Relaxed structures: amorphous As27Ge18Si11Te36.1Se7.9

A learned potential made each cell by melting and quenching, and set its density. DFT then relaxed only the atoms.

A cell of the glass (As22Ge15Se6Si9Te29), relaxed in r2SCAN-D3:
81
Lattice="13.6023 0 0 0 13.6023 0 0 0 13.6023" pbc="T T T"
Ge 6.959 7.426 0.373
Ge 4.946 10.433 0.54
As 0.068 7.403 0.772
Si 3.288 13.524 0.809
Te 9.1 8.899 0.938
As 1.934 8.953 1.163
Te 11.907 1.566 1.271
Si 3.702 7.33 1.253
Te 7.597 5.162 1.378
Te 7.764 1.677 1.564
As 10.943 5.124 1.764
As 5.563 8.589 1.978
Te 2.728 2.032 2.128
Se 3.88 11.804 2.196
Ge 5.371 3.877 2.399
Se 3.407 5.582 2.589
Si 10.383 7.291 2.596
Ge 0.085 2.64 2.874
Te 12.528 8.576 2.88
As 13.156 5.101 3.008
Ge 7.394 13.067 3.141
As 11.101 4.241 4.077
Te 2.009 9.202 4.401
Ge 6.922 6.78 4.501
Te 13.183 12.695 4.483
Se 5.565 0.364 4.576
Te 9.38 0.786 4.574
As 9.255 7.754 4.584
Te 6.621 4.04 4.963
Ge 0.05 1.558 5.175
Se 5.722 9.982 5.196
As 10.755 12.289 5.415
Te 1.665 5.107 5.694
Ge 10.604 6.084 5.739
Si 5.525 12.2 5.992
Te 2.524 1.791 6.155
Si 3.682 9.778 6.214
Ge 1.216 7.581 6.26
Te 12.29 7.995 6.704
Ge 4.985 5.431 6.767
As 3.268 12.044 6.782
Te 11.995 2.614 6.986
Ge 8.445 1.035 7.21
As 8.891 5.027 7.312
Te 7.157 7.04 7.279
Te 7.508 12.139 7.466
As 13.596 4.614 7.66
Te 0.05 11.012 7.696
Te 10.831 13.333 7.797
Te 3.109 8.14 8.071
Ge 1.652 2.948 8.355
Se 10.08 9.461 8.902
Te 5.47 3.872 9.098
Te 3.777 12.162 9.301
Si 12.223 10.052 9.511
Te 10.044 5.384 9.619
Se 0.813 1.041 9.692
As 2.995 4.328 9.946
Ge 1.166 12.028 9.957
Te 13.451 8.149 10.641
As 12.442 1.793 10.925
Te 7.22 11.212 11
Te 8.111 1.666 11.068
Ge 9.648 10.184 11.158
Te 11.664 11.919 11.214
Te 13.187 4.31 11.268
Si 6.414 4.884 11.334
As 8.716 4.211 11.581
As 6.122 7.274 11.616
As 3.201 2.588 11.672
Te 3.049 9.522 12.317
As 3.805 6.986 12.429
As 10.408 8.155 12.379
As 4.947 13.528 12.6
As 5.062 3.729 12.937
Si 0.023 1.533 13.034
Si 6.434 1.742 12.999
Ge 12.627 9.281 12.965
As 1.394 3.506 13.156
Te 1.146 12.829 13.306
As 6.712 11.973 13.462

A cell of the glass (As22Ge14Se7Si9Te29), relaxed in r2SCAN-D3:
81
Lattice="13.6134 0 0 0 13.6134 0 0 0 13.6134" pbc="T T T"
As 3.921 6.928 0.057
Te 12.215 12.246 0.456
As 11.681 9.656 0.884
Se 11.357 6.12 0.969
As 0.311 8.659 0.953
Te 3.813 10.198 0.971
Te 6.084 6.616 1.529
Te 7.065 12.136 1.465
Te 1.26 2.062 1.719
As 13.486 5.439 1.922
As 0.685 12.526 2.01
Si 1.574 10.286 2.138
Te 8.552 0.691 2.364
As 5.024 2.598 2.449
As 12.612 3.206 2.556
Te 9.243 4.084 2.937
Ge 5.009 4.954 3.283
As 3.868 13.174 3.7
Si 6.684 1.566 3.857
As 3.12 1.984 3.889
As 12.736 12.617 3.949
Te 2.661 5.782 4.035
Ge 6.855 11.435 3.956
Se 9.268 10.386 4.122
As 12.886 10.19 4.318
As 1.746 9.841 4.486
Te 5.249 9.481 4.584
Si 7.677 3.444 4.837
Si 10.655 4.65 5.002
Te 11.056 7.122 5.003
Te 12.815 3.332 5.119
Ge 8.457 8.049 5.101
As 5.857 13.406 5.209
Se 6.256 5.174 5.297
Si 2.475 12.037 5.314
As 0.619 13.463 5.693
Si 9.979 10.806 6.286
Te 9.683 13.28 6.596
Te 9.271 3.391 6.748
Ge 2.657 5.613 6.701
As 12.288 10.136 6.665
Se 0.378 6.09 7.072
Te 3.254 3.155 7.288
Ge 5.388 9.85 7.29
Te 8.406 9.381 7.63
Te 3.566 11.849 7.58
As 13.472 12.087 7.583
As 4.249 7.258 7.857
Te 6.617 1.677 8.359
Ge 0.32 8.113 8.4
Ge 7.594 12.793 8.517
Se 7.369 5.501 8.733
As 11.441 12.973 8.717
Te 12.097 1.87 8.757
As 11.181 5.001 9.044
Te 11.313 7.625 8.972
Ge 5.185 5.789 9.682
As 3.311 8.637 9.764
Te 3.471 3.74 10.04
Si 9.032 4.599 10.08
Ge 8.159 2.29 10.386
Te 9.051 13.469 10.736
Te 1.49 7.073 10.89
Ge 4.897 0.971 11.122
As 12.668 4.736 11.082
As 1.482 11.168 11.078
Si 12.449 2.352 11.217
Te 5.529 11.728 11.22
Ge 13.064 12.603 11.381
Te 5.3 7.846 11.49
Se 0.651 1.113 11.816
Te 11.483 8.97 11.871
Se 8.967 5.717 12.076
Ge 0.473 9.201 12.153
Te 6.65 2.528 12.459
Ge 3.328 11.818 12.585
Si 10.964 4.818 12.756
Te 10.693 2.3 13.056
Te 3.526 4.331 13.287
Ge 0.835 4.145 13.545
Te 3.65 0.589 13.573

A cell of the glass (As22Ge15Se6Si9Te30), relaxed in r2SCAN-D3:
82
Lattice="13.6704 0 0 0 13.6704 0 0 0 13.6704" pbc="T T T"
Te 7.388 6.471 0.258
Te 8.924 11.868 0.486
As 13.312 8.321 0.709
Ge 5.882 4.309 0.794
Ge 2.033 0.261 1.131
As 1.251 11.599 1.078
As 4.302 1.257 1.185
Ge 11.535 11.871 1.157
Te 7.752 2.465 1.624
Si 3.311 10.592 1.704
As 2.957 8.215 1.812
Te 1.215 4.307 1.855
Te 10.732 5.686 2.035
Ge 13.207 6.28 2.096
Te 11.526 0.381 2.734
Te 5.465 8.285 2.658
Te 5.9 13.289 2.792
Te 8.893 8.714 3.189
Se 1.832 1.131 3.372
Te 11.333 10.135 3.401
As 4.237 11.487 3.738
Te 0.763 10.951 3.996
Si 1.81 4.995 4.237
As 4.162 5.38 4.166
Si 2.377 12.819 4.371
Ge 10.451 12.485 4.482
Te 0.219 6.953 4.553
Ge 7.951 12.226 4.627
Te 8.151 4.909 4.669
Ge 10.834 6.068 4.825
As 4.046 7.753 4.814
As 9.636 2.598 4.969
As 7.685 9.833 5.174
As 11.837 3.713 5.297
Te 1.706 3.496 6.258
Si 4.104 4.391 6.31
Se 5.587 2.626 6.371
Se 2.696 13.55 6.518
Te 5.838 7.78 6.699
Se 9.438 8.986 6.679
Te 11.688 13.022 6.73
Ge 7.507 3.972 7.035
Te 7.462 12.972 7.106
As 9.31 2.386 7.48
As 3.377 11.475 7.507
Si 11.149 3.909 7.56
Te 0.143 9.12 7.888
As 4.279 6.08 8.014
Se 10.417 6.053 8.039
Si 9.696 12.45 8.16
Si 9.666 10.158 8.601
Ge 6.299 5.054 8.866
As 1.364 11.152 8.873
Ge 11.713 9.147 9.45
Te 12.671 3.247 9.496
As 0.253 5.558 9.589
Ge 4.714 12.224 9.597
Te 5.319 2.888 9.846
Ge 11.731 6.712 9.92
Se 7.332 6.675 10.22
Te 9.832 0.076 10.331
Te 8.099 9.888 10.574
As 3.057 10.575 10.638
Te 3.349 0.515 11.123
Te 0.114 13.407 11.155
As 8.674 3.32 11.399
Te 12.06 10.281 11.844
Ge 9.663 11.563 11.75
Si 8.622 5.65 11.888
As 4.605 9.043 11.895
As 0.713 5.429 12.054
Te 3.388 5.464 12.101
Ge 6.346 3.202 12.22
As 10.981 6.09 12.197
As 0.848 7.895 12.299
Ge 2.152 12.11 12.336
Te 5.799 0.649 12.762
Si 3.064 7.732 13.148
Te 0.178 1.504 13.347
Te 9.868 2.385 13.509
As 10.993 8.228 13.471
Te 5.183 10.899 13.624

A cell of the glass (As22Ge14Se7Si9Te29), relaxed in r2SCAN-D3:
81
Lattice="13.6134 0 0 0 13.6134 0 0 0 13.6134" pbc="T T T"
Si 8.227 8.269 0.105
Te 8.612 3.971 0.243
Te 8.451 10.786 0.312
Te 2.911 13.58 0.33
Te 6.069 7.043 0.423
Te 13.369 12.665 0.353
Te 0.705 10.043 0.678
Se 10.19 7.532 1.085
Te 7.11 0.875 1.494
Te 11.222 3.508 1.755
Te 4.992 10.4 1.906
Ge 2.219 10.584 2.811
Ge 6.539 12.361 3.017
As 3.463 4.716 3.087
Te 10.429 12.329 3.073
Te 1.643 7.958 3.178
Te 13.387 4.359 3.335
Si 9.869 7.177 3.356
Te 5.915 4.022 3.836
As 4.021 7.048 3.756
Te 4.364 13.567 4.021
As 9.627 4.909 4.149
As 11.833 8.362 4.13
As 12.639 11.524 4.144
Se 7.943 8.059 4.232
Te 0.616 0.065 4.598
Te 8.23 1.197 4.604
Ge 8.383 12.099 4.85
Te 2.042 3.681 5.038
Si 11.763 4.916 5.261
Ge 5.77 1.794 5.618
Te 5.146 9.84 5.613
Ge 8.24 6.231 5.824
As 12.791 6.917 5.877
As 10.603 9.433 6.027
Si 6.001 5.334 6.106
As 3.814 6.361 6.133
Ge 4.11 12.129 6.191
Si 1.701 12.22 6.401
Se 0.865 10.13 6.618
As 12.217 11.201 6.557
Te 12.078 3.449 7.24
As 4.06 8.426 7.527
Te 9.897 13.3 7.457
As 11.379 7.801 7.721
As 9.196 6.679 8.042
Te 0.933 0.286 8.071
Ge 8.257 2.392 8.064
Te 5.867 3.833 8.139
Te 5.286 13.43 8.178
Te 8.278 9.928 8.377
Ge 9.881 4.303 8.51
Ge 7.69 12.438 8.678
As 5.722 7.036 8.893
As 3.493 6.238 9.706
Si 10.527 12.876 9.894
Ge 6.885 8.749 10.244
Te 1.928 12.648 10.423
As 8.019 1.917 10.54
Te 11.772 10.729 10.469
As 12.073 0.919 10.661
Se 10.806 4.532 10.751
Te 13.592 6.816 10.757
As 1.472 3.271 10.941
As 8.386 13.136 10.949
Ge 5.253 1.625 11.03
As 2.355 7.919 11.159
Te 4.969 10.159 11.212
Se 8.741 7.75 11.52
Si 13.177 12.57 11.45
Ge 2.778 1.284 11.641
Si 3.231 4.749 11.615
Si 9.702 2.888 11.87
Ge 7.089 5.479 12.06
Se 4.977 3.613 12.602
Se 10.898 1.137 12.76
As 5.489 0.114 13.202
Te 0.075 3.482 13.176
As 2.618 6.447 13.185
As 0.143 6.092 13.284
Ge 5.994 11.32 13.261

A cell of the glass (As22Ge15Se6Si9Te29), relaxed in r2SCAN-D3:
81
Lattice="13.6023 0 0 0 13.6023 0 0 0 13.6023" pbc="T T T"
Si 1.844 3.894 0.004
As 12.484 13.113 0.324
Te 13.002 4.13 0.644
Te 0.953 11.561 0.914
Si 5.559 10.047 0.996
Te 9.152 4.633 1.057
Te 4.039 4.843 1.141
Se 11.284 9.349 1.105
As 7.546 1.524 1.238
As 5.139 12.365 1.37
As 10.454 12.37 1.621
As 9.963 1.261 1.67
As 0.812 7.49 1.979
Si 13.365 9.634 2.047
As 4.718 6.655 2.918
As 7.083 11.882 2.879
As 6.145 9.603 3.278
Ge 2.73 7.98 3.426
Ge 6.51 1.815 3.531
Te 11.092 5.63 3.499
Te 4.031 2.529 3.565
Te 3.703 10.393 3.876
Si 9.893 1.387 4.045
As 13.571 6.402 4.081
Te 12.4 1.217 4.16
Te 8.411 3.444 4.485
Te 13.203 10.38 4.452
As 6.471 13.308 4.792
As 10.14 7.691 4.878
As 4.317 5.876 5.319
Si 12.472 8.132 5.351
Te 9.543 11.091 5.385
Si 8.766 13.428 5.392
Se 2.005 12.899 5.484
As 2.268 7.234 5.746
Ge 3.188 1.315 5.774
Se 1.556 3.038 6.086
As 5.749 7.662 6.448
Si 13.146 2.007 6.463
Ge 3.733 9.173 6.609
Te 11.758 3.99 6.99
Te 9.183 7.099 7.24
Ge 7.041 2.329 7.307
As 4.419 11.656 7.404
Ge 0.726 12.075 7.466
Se 8.893 0.552 7.583
Te 13.127 8.298 7.797
Te 4.601 1.059 7.997
Se 13.01 0.486 8.147
Ge 9.066 11.563 8.051
Te 3.92 4.612 8.425
Te 6.541 10.539 8.429
Ge 0.217 4.99 8.565
Si 5.046 6.913 8.616
Ge 11.119 7.131 9.018
Te 3.153 8.498 9.43
Te 7.79 3.774 9.478
Te 2.76 11.907 9.453
As 11.744 4.92 10.042
Te 0.611 2.806 10.315
Te 6.622 7.107 10.533
Te 10.094 9.013 10.633
Ge 3.175 1.776 10.954
As 4.216 4.145 10.978
Te 6.27 0.406 11.139
Ge 5.26 9.409 11.057
As 9.981 12.378 11.116
Si 8.031 2.212 11.387
As 1.903 4.861 11.446
Te 10.399 1.356 11.579
As 12.339 11.967 11.758
Te 0.299 7.94 11.965
Ge 12.3 5.819 12.272
Ge 11.992 9.612 12.374
Te 9.809 6.535 12.801
As 7.208 3.403 13.317
Ge 8.942 11.902 13.332
Te 7.727 9.571 13.355
Se 2.681 1.785 13.473
Te 3.736 8.833 13.466
Ge 6.863 13.185 13.514

A cell of the glass (As22Ge15Se6Si9Te30), relaxed in r2SCAN-D3:
82
Lattice="13.6704 0 0 0 13.6704 0 0 0 13.6704" pbc="T T T"
As 8.844 8.371 0.125
Te 6.216 8.61 0.129
As 4.467 1.408 0.221
Si 11.465 13.366 0.288
Te 12.536 8.398 0.513
Si 4.048 12.73 0.625
Te 10.463 5.358 0.979
Ge 7.998 4.606 1.436
As 1.855 12.972 1.462
Te 9.843 11.94 1.587
Te 12.566 1.231 1.948
Te 7.596 2.104 2.036
Te 4.116 5.536 2.111
Te 2.281 8.997 2.244
Te 5.742 11.734 2.314
As 6.342 8.957 2.736
Si 4.239 7.788 3.155
Si 1.883 11.366 3.18
As 1.695 2.355 3.499
Si 11.026 5.537 3.47
Te 7.228 6.128 3.471
Te 13.411 6.327 3.541
Te 13.097 10.836 3.466
Ge 12.566 13.297 4.012
Ge 4.679 0.109 4.149
Te 9.625 7.452 4.193
Se 10.514 3.485 4.251
Ge 0.546 4.184 4.778
Te 3.892 2.848 4.851
Te 10.139 13.346 4.949
Ge 1.022 0.474 5.063
As 2.759 12.342 5.158
Se 4.098 6.877 5.43
As 12.32 2.963 5.857
Te 6.339 0.329 6.33
Ge 2.15 5.411 6.326
Te 6.001 10.013 6.465
Te 1.803 9.841 6.74
Si 3.997 8.63 6.994
Ge 11.291 0.592 7.117
Se 9.513 10.054 7.139
As 0.771 1.49 7.26
Ge 3.104 2.185 7.289
Te 0.685 7.326 7.678
Te 11.791 4.534 7.831
Si 7.758 8.75 7.879
Te 7.916 6.363 7.992
Te 12.51 11.985 7.993
As 4.406 0.245 8.085
As 3.631 4.445 8.064
Te 9.294 1.174 8.907
Se 4.286 7.681 9.046
Ge 0.943 13.389 9.149
Ge 10.311 11.041 9.192
Ge 11.39 2.708 9.654
Si 2.2 7.041 9.796
As 2.046 4.621 9.92
As 5.854 3.619 10.119
As 5.431 1.149 10.169
Te 7.105 9.249 10.312
Te 11.353 8.856 10.419
Te 6.7 12.064 10.424
Te 13.55 1.657 10.682
Ge 9.268 12.81 10.867
Te 10.745 4.635 11.242
Ge 9.002 7.498 11.321
As 3.396 1.438 11.631
As 3.827 3.979 11.57
As 1.729 8.33 11.665
As 7.535 3.163 11.926
As 13.457 6.929 12.168
Te 3.363 11.537 12.16
As 12.84 12.156 12.338
Si 11.578 10.143 12.624
Se 10.28 1.268 12.79
Ge 3.345 6.307 13.021
As 9.308 10.655 13.04
Se 6.877 5.153 13.079
Ge 11.814 3.204 13.277
As 6.858 1.189 13.388
Te 1.02 5 13.491
As 1.119 11.164 13.584
